Relaxed structures from a DFT study of interstitial H near the interface of amorphous HfO2 on amorphous In3GaZn2O8

They can include metastable forms and reference structures, such as a clean host or a free molecule. Learned potentials proposed many of the starting structures, and made any amorphous part.

A periodic cell (Ga10HHf40In30O160Zn20, charge -1), relaxed in r2SCAN:
261
Lattice="11 0 0 0 11 0 0 0 26.6804" pbc="T T T"
O 4.353 5.753 0.325
In 1.722 9.257 0.274
O 5.069 0.015 0.508
Ga 0.834 4.083 0.732
O 3.478 8.267 0.724
O 10.489 5.38 0.852
In 9.62 1.836 0.961
Zn 5.064 1.88 1.095
O 0.403 7.778 1.117
O 6.996 5.299 1.419
Zn 6.905 7.389 1.421
O 7.404 9.665 1.479
O 8.851 7.337 1.556
In 9.599 9.382 1.795
O 0.58 2.623 1.912
O 1.96 5.069 1.93
O 0.688 10.216 1.898
In 1.864 0.961 2.008
In 4.86 9.517 1.958
In 3.671 6.515 2.116
Zn 7.212 0.416 2.319
In 8.881 5.251 2.313
O 3.567 2.158 2.426
Ga 0.75 6.447 2.387
O 9.22 0.402 2.474
O 6.427 2.276 2.513
Zn 5.939 4.123 2.484
O 9.137 3.187 2.755
O 5.4 7.625 2.768
O 3.115 10.407 2.918
Zn 3.034 3.809 3.285
O 2.109 7.354 3.282
O 4.605 5.036 3.462
O 10.522 5.83 3.59
O 5.772 10.701 3.551
In 1.512 9.253 3.715
Zn 4.221 0.84 3.849
O 10.243 9.088 3.87
Zn 7.753 2.461 3.985
In 10.988 3.415 4.006
O 7.893 5.63 4.218
O 0.665 1.283 4.274
In 9.918 0.132 4.508
O 1.849 4.026 4.74
In 5.781 6.617 4.676
In 9.324 7.318 4.693
O 7.359 8.1 4.916
O 7.982 0.704 4.953
In 6.648 9.939 5.337
O 3.458 1.33 5.489
O 9.763 3.675 5.649
O 3.797 6.955 5.639
O 7.042 3.132 5.676
O 1.863 9.47 5.753
Ga 8.077 4.7 5.871
In 1.514 0.991 6.244
In 2.571 5.304 6.215
O 10.547 7.401 6.322
O 4.736 9.715 6.311
O 6.295 5.537 6.357
Ga 3.321 8.508 6.506
O 10.585 10.953 6.508
Zn 5.479 3.626 6.842
Ga 4.261 0.42 6.896
Zn 0.25 9.084 6.947
In 7.582 1.47 6.977
O 7.336 10.424 7.246
O 5.521 1.623 7.414
O 8.804 5.435 7.433
O 3.815 4.258 7.459
H 9.047 8.785 7.539
O 1.098 5.345 7.617
In 10.537 3.966 7.677
Ga 9.247 7.227 7.812
O 2.756 0.273 7.924
O 0.804 2.168 7.902
O 9.052 2.335 8.086
Zn 6.447 6.034 8.195
O 2.785 8.088 8.224
In 10.273 0.564 8.557
O 6.319 4.096 8.785
O 0.456 9.754 8.842
O 7.486 7.484 8.898
Zn 1.441 6.7 8.976
In 7.031 9.572 9.099
Zn 2.108 1.921 9.331
O 10.427 7.02 9.279
Zn 5.381 1.289 9.414
In 4.264 4.474 9.507
In 2.593 9.766 9.527
O 4.995 10.351 9.613
O 7.244 1.294 9.74
In 7.974 3.369 9.786
O 9.999 4.235 9.799
O 9.004 10.06 9.782
O 3.958 2.451 9.878
O 5.204 6.397 9.851
Ga 10.475 8.79 10.234
O 2.609 5.635 10.264
O 10.396 1.211 10.514
O 2.299 0.44 10.736
Ga 9.775 5.912 10.749
O 1.374 8.054 10.702
In 6.963 7.04 11.003
In 3.721 7.194 11.118
O 1.625 2.944 11.193
O 7.985 5.252 11.197
O 6.659 9.085 11.246
In 8.481 0.583 11.255
O 9.169 7.655 11.327
In 10.579 3.036 11.585
O 3.551 9.156 11.646
Ga 5.154 10.121 11.57
Zn 0.728 0.387 11.814
O 8.484 2.695 11.817
In 3.538 1.91 11.922
O 4.017 4.045 12.143
In 2.006 4.774 12.116
O 10.791 9.688 12.065
O 5.42 0.886 12.249
O 10.846 5.246 12.175
O 5.358 6.754 12.57
In 1.33 8.365 12.789
Zn 8.043 4.23 12.922
In 9.101 8.8 13.074
O 8.084 10.731 13.078
O 10.817 1.503 13.154
O 2.535 6.588 13.224
Ga 4.961 5.089 13.276
O 2.607 1.003 13.586
O 5.21 9.863 13.718
O 6.389 4.104 13.821
O 10.695 7.525 13.884
O 1.204 3.933 13.975
Zn 5.858 8.046 13.986
O 7.714 7.716 14.089
Hf 6.352 0.433 14.226
Zn 3.374 10.372 14.331
O 9.189 4.624 14.43
Hf 10.972 5.612 14.375
Zn 9.751 0.716 14.646
Hf 1.165 2.031 14.687
O 2.225 8.783 14.691
O 4.3 5.298 15.021
O 5.194 1.943 15.113
Hf 3.127 6.992 15.345
O 8.066 0.462 15.421
O 0.459 10.949 15.39
Zn 8.29 6.72 15.569
O 10.407 2.427 15.664
O 4.887 7.979 15.686
Hf 5.806 3.911 15.786
O 1.481 5.923 15.849
O 2.445 2.378 16.235
O 5.85 10.779 16.203
O 10.001 5.972 16.271
O 3.108 10.728 16.296
O 7.473 2.829 16.404
Hf 9.255 3.876 16.43
O 6.934 5.473 16.39
Hf 1.355 9.75 16.661
Hf 4.33 1.212 16.854
O 7.639 7.957 17.056
Hf 5.809 8.946 17.202
Hf 7.782 0.936 17.334
O 2.505 7.835 17.306
O 4.629 3.424 17.36
O 10.799 8.306 17.383
O 0.139 4.118 17.596
Hf 0.643 6.434 17.663
O 9.476 10.699 17.672
Hf 2.025 3.328 17.914
O 8.625 4.664 18.22
O 5.935 1.291 18.329
O 9.24 2.092 18.262
Hf 9.038 8.823 18.338
Hf 7.075 6.034 18.352
O 5.305 7.402 18.439
O 4.486 9.913 18.533
O 7.223 10.039 18.535
O 1.287 10.681 18.478
O 3.356 1.886 18.684
O 2.185 5.196 18.727
O 0.893 2.149 19.13
Hf 10.485 0.576 19.234
O 5.973 4.83 19.348
Hf 3.586 8.157 19.348
Hf 5.231 3.012 19.446
Hf 10.05 3.688 19.433
O 10.677 5.881 19.51
O 8.346 7.202 19.497
O 1.473 7.728 19.745
O 10.005 9.496 20.007
Hf 5.903 10.714 20.044
Hf 2.499 0.676 20.091
O 6.822 2.458 20.511
Hf 1.524 5.788 20.643
O 4.517 1.051 20.734
O 9.824 1.951 20.715
O 8.714 4.51 20.733
O 3.618 6.601 20.66
O 2.721 9.709 20.731
O 5.098 9.057 20.924
O 0.637 0.19 21.012
O 0.486 4.003 21.044
O 4.268 3.703 21.136
Hf 9.295 6.355 21.142
Hf 0.699 9.082 21.194
O 7.34 10.684 21.392
O 2.296 1.93 21.719
O 0.099 6.989 21.889
Hf 7.492 3.495 22
Hf 0.315 2.152 22.086
O 8.032 7.622 22.095
Hf 4.392 5.503 22.21
O 6.405 5.212 22.378
O 2.259 5.644 22.539
Hf 3.909 9.14 22.585
Hf 4.147 2.157 22.65
Hf 8.206 9.538 22.666
O 1.962 8.574 22.822
O 10.221 9.404 22.801
O 4.193 0.037 23.113
O 8.848 5.365 23.082
O 6.187 2.37 23.255
O 8.901 2.616 23.28
O 4.798 7.371 23.276
O 4.034 4.062 23.625
O 0.599 0.676 23.727
O 0.438 3.256 23.815
Hf 7.255 6.597 23.801
Hf 1.353 6.878 23.826
O 8.616 10.928 24.25
O 7.263 8.662 24.261
Hf 9.728 4.208 24.544
O 3.21 1.838 24.551
Hf 7.526 1.711 24.679
Hf 10.504 10.25 24.697
O 6.131 0.197 24.917
O 10.925 5.917 24.882
O 3.746 9.205 24.858
O 5.755 5.794 24.994
O 2.801 6.31 25.057
O 0.585 8.508 25.242
Hf 4.124 0.126 25.261
Hf 1.173 1.888 25.273
O 8.042 3.519 25.49
O 8.398 6.281 25.482
Hf 3.859 4.323 25.596
Hf 4.489 7.387 25.591
Hf 7.276 9.905 26.082
O 10.845 0.56 26.207
O 10.597 3.107 26.19
O 9.281 9.158 26.215
O 2.167 3.51 26.269
Zn 6.746 4.682 26.302
Hf 10.028 7.115 26.345
O 5.284 3.144 26.35
O 2.385 0.317 26.509
O 7.933 0.969 26.631
O 6.044 8.292 26.557

A periodic cell (Ga10HHf40In30O160Zn20, charge -1), relaxed in r2SCAN:
261
Lattice="11 0 0 0 11 0 0 0 26.6804" pbc="T T T"
O 4.302 5.672 0.325
In 1.752 9.199 0.264
O 5.096 10.967 0.468
O 3.491 8.184 0.685
Ga 0.796 4.022 0.825
O 10.447 5.328 0.881
In 9.591 1.828 0.967
O 0.458 7.664 1.05
Zn 5.033 1.82 1.093
O 6.938 5.271 1.416
Zn 6.891 7.34 1.396
O 7.408 9.647 1.483
O 8.844 7.331 1.554
In 9.61 9.382 1.797
O 0.668 10.106 1.814
In 4.913 9.44 1.908
O 0.531 2.564 2.033
In 1.814 0.86 2.053
O 1.893 5.007 2.065
In 3.635 6.463 2.112
In 8.825 5.281 2.3
Zn 7.221 0.373 2.37
O 3.518 2.097 2.401
Ga 0.746 6.478 2.426
O 9.235 0.408 2.476
O 6.381 2.23 2.528
Zn 5.879 4.079 2.468
O 9.057 3.242 2.761
O 5.386 7.541 2.751
O 3.19 10.292 2.802
Zn 2.967 3.708 3.329
O 2.116 7.376 3.294
O 4.535 4.962 3.484
O 10.492 5.896 3.629
O 5.781 10.632 3.556
Zn 4.211 0.755 3.779
In 1.579 9.311 3.827
O 10.201 9.058 3.886
Zn 7.725 2.418 3.975
In 10.832 3.635 4.062
O 1.12 0.413 4.181
O 7.838 5.648 4.224
In 10.008 0.171 4.498
In 5.737 6.55 4.665
In 9.203 7.37 4.685
O 7.994 0.644 4.929
H 10.439 2.021 4.884
O 1.805 3.755 4.882
O 7.232 8.054 4.977
O 3.565 1.385 5.434
In 6.638 9.927 5.359
O 7.139 3.099 5.703
O 9.821 4.242 5.769
O 3.853 6.824 5.768
Ga 8.021 4.749 5.93
O 1.863 9.007 5.898
In 1.55 1.298 6.116
In 2.604 5.177 6.249
O 6.244 5.455 6.37
O 4.728 9.686 6.37
O 10.714 0.053 6.545
O 9.864 7.921 6.572
Ga 3.413 8.371 6.654
Ga 4.251 0.421 6.854
In 7.667 1.411 6.949
Zn 5.495 3.535 6.87
Zn 0.29 9.176 6.984
O 7.49 10.352 7.228
O 5.592 1.536 7.394
O 3.796 4.122 7.522
O 1.04 5.586 7.508
In 10.554 4.075 7.735
O 8.571 5.378 7.684
O 2.704 0.38 7.82
O 0.863 2.345 7.866
Ga 9.073 7.13 7.985
O 9.1 2.353 8.07
Zn 6.504 5.98 8.195
O 3.037 8.085 8.494
In 10.376 0.609 8.557
O 6.316 3.969 8.816
O 7.488 7.657 8.798
O 0.548 9.745 8.889
Zn 1.404 6.729 9.024
In 7.04 9.758 9.139
Zn 2.112 2.058 9.334
O 10.371 7.049 9.294
Zn 5.439 1.353 9.408
In 2.66 9.973 9.446
In 4.335 4.437 9.563
O 4.924 10.428 9.612
O 7.303 1.149 9.71
In 8.045 3.368 9.749
O 10.064 4.269 9.829
O 5.356 6.351 9.774
O 9.102 10.051 9.754
O 3.984 2.436 9.898
O 2.691 5.659 10.206
Ga 10.53 8.808 10.289
O 10.463 1.257 10.507
In 3.782 7.383 10.634
O 2.286 0.539 10.725
Ga 9.793 5.946 10.805
O 1.269 7.892 10.762
In 7 7.101 11.034
O 1.659 3.037 11.168
O 8 5.288 11.164
O 6.583 9.121 11.171
In 8.584 0.588 11.265
O 9.149 7.694 11.361
In 10.628 3.074 11.64
O 3.477 9.166 11.577
Ga 5.095 10.158 11.586
O 8.505 2.717 11.764
Zn 0.767 0.4 11.86
In 3.543 1.959 11.943
O 4.05 4.091 12.098
In 2.052 4.869 12.086
O 10.837 9.704 12.087
O 5.411 0.917 12.244
O 10.873 5.276 12.186
O 5.262 6.832 12.464
In 1.378 8.346 12.799
Zn 8.092 4.257 12.907
O 8.068 10.708 13.039
In 9.136 8.816 13.133
O 10.791 1.508 13.158
Ga 4.991 5.167 13.215
O 2.261 6.489 13.451
O 2.581 0.995 13.559
O 5.175 9.872 13.665
O 6.415 4.172 13.763
O 1.209 3.901 13.934
O 10.688 7.575 13.938
Zn 5.811 8.044 13.947
O 7.675 7.693 14.026
Hf 6.35 0.429 14.211
O 9.263 4.643 14.397
Hf 0.077 5.657 14.389
Zn 3.367 10.388 14.362
Zn 9.767 0.719 14.698
Hf 1.169 2.043 14.694
O 2.255 8.784 14.708
O 4.335 5.327 14.973
O 5.21 1.958 15.066
O 8.064 0.431 15.404
Hf 3.115 6.972 15.387
O 0.466 10.94 15.381
Zn 8.307 6.735 15.527
O 10.416 2.421 15.682
Hf 5.832 3.925 15.733
O 4.884 7.988 15.666
O 1.524 5.839 15.954
O 2.46 2.414 16.218
O 5.824 10.779 16.164
O 7.502 2.826 16.347
O 10.027 5.995 16.259
O 3.096 10.767 16.306
Hf 9.269 3.908 16.402
O 6.971 5.47 16.358
Hf 1.358 9.752 16.671
Hf 4.341 1.25 16.833
O 7.643 7.962 17.028
Hf 5.805 8.947 17.186
Hf 7.788 0.946 17.322
O 4.687 3.425 17.32
O 2.501 7.848 17.316
O 10.8 8.316 17.385
O 0.111 4.111 17.607
Hf 0.633 6.446 17.701
O 9.48 10.703 17.658
Hf 1.993 3.335 17.909
O 8.622 4.66 18.199
O 5.939 1.294 18.305
O 9.214 2.078 18.286
Hf 7.083 6.034 18.33
Hf 9.031 8.829 18.327
O 5.304 7.399 18.416
O 4.492 9.905 18.526
O 7.22 10.046 18.512
O 1.283 10.685 18.478
O 3.356 1.913 18.67
O 2.18 5.175 18.75
O 0.881 2.144 19.126
Hf 10.473 0.569 19.244
O 5.975 4.838 19.332
Hf 5.238 3.02 19.433
Hf 10.032 3.677 19.438
Hf 3.59 8.153 19.355
O 10.666 5.868 19.516
O 8.347 7.2 19.482
O 1.464 7.712 19.737
O 10.003 9.498 19.996
Hf 5.898 10.707 20.035
Hf 2.496 0.683 20.082
O 6.818 2.45 20.504
O 4.51 1.041 20.72
O 9.818 1.943 20.729
O 8.686 4.508 20.715
Hf 1.517 5.775 20.657
O 3.615 6.597 20.66
O 2.713 9.707 20.718
O 5.09 9.05 20.917
O 0.637 0.186 21.012
O 4.276 3.696 21.128
O 0.464 3.996 21.055
Hf 9.287 6.342 21.144
Hf 0.696 9.078 21.192
O 7.332 10.656 21.387
O 2.29 1.935 21.713
O 0.092 6.976 21.889
Hf 7.495 3.477 22.004
Hf 0.309 2.143 22.105
O 8.027 7.601 22.096
Hf 4.393 5.495 22.212
O 6.406 5.19 22.388
O 2.257 5.628 22.537
Hf 4.142 2.156 22.648
Hf 3.904 9.125 22.588
Hf 8.202 9.518 22.671
O 1.963 8.554 22.808
O 10.218 9.395 22.79
O 4.152 0.036 23.107
O 8.854 5.333 23.077
O 6.183 2.354 23.246
O 8.899 2.599 23.287
O 4.798 7.349 23.267
O 4.031 4.054 23.618
O 0.608 0.659 23.733
O 0.43 3.238 23.843
Hf 7.262 6.566 23.812
Hf 1.344 6.862 23.828
O 8.618 10.903 24.247
O 7.273 8.627 24.271
O 3.223 1.865 24.574
Hf 9.716 4.195 24.572
Hf 7.522 1.679 24.672
Hf 10.509 10.232 24.702
O 3.767 9.176 24.842
O 6.132 0.162 24.878
O 10.928 5.893 24.888
O 5.762 5.776 25.009
O 2.794 6.276 25.042
Hf 4.118 0.108 25.249
O 0.587 8.488 25.221
Hf 1.167 1.863 25.301
O 8.035 3.48 25.506
O 8.41 6.213 25.482
Hf 3.818 4.249 25.6
Hf 4.477 7.339 25.586
Hf 7.268 9.89 26.083
O 10.823 0.549 26.203
O 10.594 3.08 26.227
O 9.279 9.124 26.213
O 2.139 3.477 26.345
Zn 6.716 4.624 26.303
Hf 10.034 7.087 26.347
O 5.269 3.097 26.352
O 2.378 0.276 26.471
O 7.922 0.939 26.62
O 6.035 8.268 26.565

A periodic cell (Ga10HHf40In30O160Zn20, net moment 1 μB), relaxed in r2SCAN:
261
Lattice="11 0 0 0 11 0 0 0 26.6804" pbc="T T T"
O 4.341 5.708 0.323
In 1.722 9.209 0.255
O 5.06 0 0.502
Ga 0.839 4.063 0.713
O 3.481 8.236 0.709
In 9.631 1.798 0.937
O 10.494 5.352 0.915
Zn 5.077 1.866 1.08
O 0.416 7.729 1.115
O 7.01 5.28 1.427
Zn 6.911 7.368 1.411
O 7.408 9.629 1.462
O 8.858 7.308 1.585
O 0.589 2.553 1.845
In 9.608 9.357 1.791
In 4.876 9.494 1.944
O 0.702 10.173 1.885
In 1.903 0.907 1.957
O 1.923 4.999 1.997
In 3.642 6.484 2.094
Zn 7.223 0.409 2.243
O 3.576 2.136 2.407
In 8.878 5.226 2.357
Ga 0.72 6.415 2.417
O 9.225 0.377 2.474
O 6.439 2.276 2.509
Zn 5.924 4.117 2.468
O 5.379 7.593 2.731
O 9.164 3.167 2.81
O 3.142 10.379 2.927
Zn 3.063 3.769 3.31
O 2.107 7.304 3.295
O 4.597 5.021 3.476
O 5.807 10.708 3.526
O 10.51 5.846 3.693
In 1.542 9.224 3.705
Zn 4.251 0.835 3.822
In 0.082 3.346 3.86
O 10.268 9.051 3.879
Zn 7.717 2.414 3.997
O 0.702 1.252 4.226
O 7.877 5.593 4.265
In 9.951 0.089 4.502
In 5.726 6.623 4.645
In 9.245 7.357 4.689
O 1.876 3.897 4.808
O 7.28 8.085 4.867
O 8.034 0.718 5.013
In 6.652 9.947 5.313
O 3.514 1.361 5.471
O 9.957 3.526 5.675
O 3.822 6.931 5.667
O 7.095 3.108 5.753
O 1.84 9.291 5.764
Ga 7.899 4.757 5.932
H 9.65 2.667 5.999
In 1.548 1.236 6.204
In 2.619 5.273 6.198
O 4.74 9.712 6.318
O 6.23 5.567 6.395
O 10.679 0.098 6.515
Ga 3.345 8.48 6.534
O 9.871 7.993 6.567
Ga 4.237 0.405 6.886
Zn 5.457 3.558 6.919
Zn 0.313 9.21 6.973
In 7.578 1.382 7.075
O 7.428 10.312 7.228
O 5.522 1.577 7.436
O 8.909 5.336 7.352
O 3.797 4.25 7.528
O 1.033 5.607 7.456
In 10.663 4.064 7.789
O 2.714 0.323 7.89
O 0.878 2.311 7.931
Ga 9.137 7.077 7.941
O 9.114 2.371 8.02
Zn 6.253 6.123 8.204
O 2.869 8.112 8.286
In 10.336 0.608 8.56
O 6.327 4.127 8.795
O 7.524 7.522 8.765
O 0.488 9.774 8.868
Zn 1.479 6.772 8.979
In 7.006 9.622 9.109
O 10.401 7.023 9.291
Zn 2.149 1.948 9.354
Zn 5.402 1.297 9.452
In 2.635 9.819 9.518
O 7.297 1.261 9.64
In 4.29 4.474 9.585
O 4.969 10.376 9.613
In 8.007 3.389 9.748
O 9.031 10.04 9.73
O 10.027 4.266 9.825
O 3.991 2.453 9.907
O 5.242 6.45 9.866
O 2.622 5.656 10.246
Ga 10.499 8.814 10.259
O 10.415 1.223 10.516
O 2.307 0.47 10.739
O 1.325 8.027 10.717
Ga 9.79 5.938 10.808
In 6.987 7.056 11.051
In 3.717 7.214 11.131
In 8.504 0.577 11.227
O 1.636 2.971 11.196
O 7.998 5.266 11.186
O 6.633 9.087 11.19
O 9.152 7.681 11.34
In 10.59 3.039 11.621
O 3.522 9.177 11.627
Ga 5.138 10.128 11.587
Zn 0.753 0.396 11.841
O 8.476 2.697 11.762
In 3.553 1.927 11.947
O 4.042 4.085 12.098
In 2.013 4.796 12.12
O 10.796 9.706 12.079
O 5.438 0.9 12.222
O 10.854 5.251 12.194
O 5.365 6.775 12.564
In 1.33 8.365 12.801
Zn 8.04 4.209 12.913
O 8.06 10.72 13.032
In 9.118 8.818 13.109
O 10.809 1.508 13.158
O 2.565 6.599 13.203
Ga 4.968 5.109 13.275
O 2.6 0.997 13.576
O 5.205 9.866 13.684
O 6.384 4.099 13.799
O 10.696 7.521 13.887
O 1.21 3.932 13.969
Zn 5.863 8.056 14.001
O 7.714 7.691 14.056
Hf 6.36 0.432 14.222
Zn 3.374 10.37 14.34
O 9.194 4.596 14.416
Hf 10.967 5.604 14.392
Zn 9.771 0.716 14.678
Hf 1.173 2.033 14.698
O 2.233 8.774 14.691
O 4.303 5.296 15.013
O 5.19 1.933 15.09
O 8.076 0.425 15.401
Hf 3.132 6.992 15.358
O 0.476 10.943 15.38
Zn 8.28 6.713 15.562
O 10.419 2.418 15.669
O 4.89 7.982 15.68
Hf 5.81 3.896 15.774
O 1.48 5.92 15.843
O 2.456 2.381 16.229
O 5.853 10.768 16.182
O 9.991 5.957 16.265
O 3.109 10.723 16.293
O 7.476 2.8 16.372
Hf 9.247 3.863 16.431
O 6.943 5.451 16.379
Hf 1.357 9.736 16.665
Hf 4.337 1.205 16.849
O 7.64 7.947 17.04
Hf 5.812 8.941 17.207
Hf 7.786 0.915 17.324
O 4.652 3.407 17.349
O 2.512 7.828 17.297
O 10.804 8.291 17.372
O 0.136 4.109 17.59
Hf 0.645 6.42 17.67
O 9.481 10.681 17.657
Hf 2.018 3.314 17.917
O 9.235 2.075 18.249
O 8.618 4.643 18.216
O 5.941 1.273 18.314
Hf 7.071 6.02 18.348
Hf 9.042 8.805 18.33
O 5.307 7.387 18.427
O 4.49 9.902 18.528
O 7.227 10.027 18.525
O 1.29 10.665 18.471
O 3.358 1.874 18.675
O 2.187 5.181 18.718
O 0.888 2.128 19.119
Hf 10.483 0.556 19.229
O 5.976 4.815 19.35
Hf 5.236 2.995 19.439
Hf 10.047 3.67 19.43
Hf 3.591 8.142 19.353
O 10.674 5.863 19.503
O 8.345 7.184 19.484
O 1.474 7.707 19.731
O 10.009 9.477 19.995
Hf 5.908 10.7 20.044
Hf 2.503 0.655 20.083
O 6.825 2.426 20.498
Hf 1.524 5.769 20.642
O 4.518 1.031 20.724
O 9.822 1.931 20.705
O 8.714 4.49 20.731
O 3.619 6.583 20.654
O 2.72 9.688 20.725
O 5.098 9.039 20.914
O 0.638 0.169 21.001
O 0.489 3.981 21.031
O 4.272 3.68 21.125
Hf 9.292 6.337 21.138
Hf 0.703 9.06 21.189
O 7.344 10.663 21.389
O 2.297 1.91 21.707
O 0.1 6.965 21.881
Hf 7.492 3.463 21.99
Hf 0.316 2.128 22.076
O 8.025 7.6 22.083
Hf 4.398 5.48 22.201
O 6.411 5.181 22.377
O 2.261 5.62 22.532
Hf 4.148 2.134 22.641
Hf 3.912 9.112 22.584
Hf 8.211 9.512 22.659
O 1.966 8.542 22.815
O 10.225 9.383 22.789
O 4.189 0.014 23.103
O 8.858 5.355 23.078
O 6.188 2.338 23.245
O 8.899 2.589 23.27
O 4.815 7.344 23.267
O 4.039 4.038 23.608
O 0.605 0.652 23.716
O 0.44 3.233 23.801
Hf 7.256 6.568 23.797
Hf 1.35 6.846 23.825
O 7.28 8.629 24.257
O 8.619 10.898 24.254
O 3.217 1.821 24.548
Hf 9.726 4.182 24.532
Hf 7.52 1.685 24.674
Hf 10.512 10.225 24.687
O 3.756 9.175 24.845
O 6.136 0.162 24.909
O 10.934 5.88 24.907
O 5.757 5.763 24.996
O 2.806 6.284 25.043
Hf 4.127 0.099 25.25
O 0.584 8.475 25.231
Hf 1.176 1.872 25.258
O 8.047 3.487 25.482
O 8.399 6.242 25.489
Hf 3.878 4.284 25.581
Hf 4.489 7.356 25.584
Hf 7.286 9.865 26.064
O 10.841 0.545 26.19
O 10.598 3.101 26.176
O 9.292 9.12 26.214
O 5.311 3.111 26.325
O 2.174 3.497 26.257
Zn 6.771 4.666 26.304
Hf 10.027 7.08 26.355
O 2.381 0.279 26.486
O 6.05 8.261 26.539
O 7.923 0.941 26.64
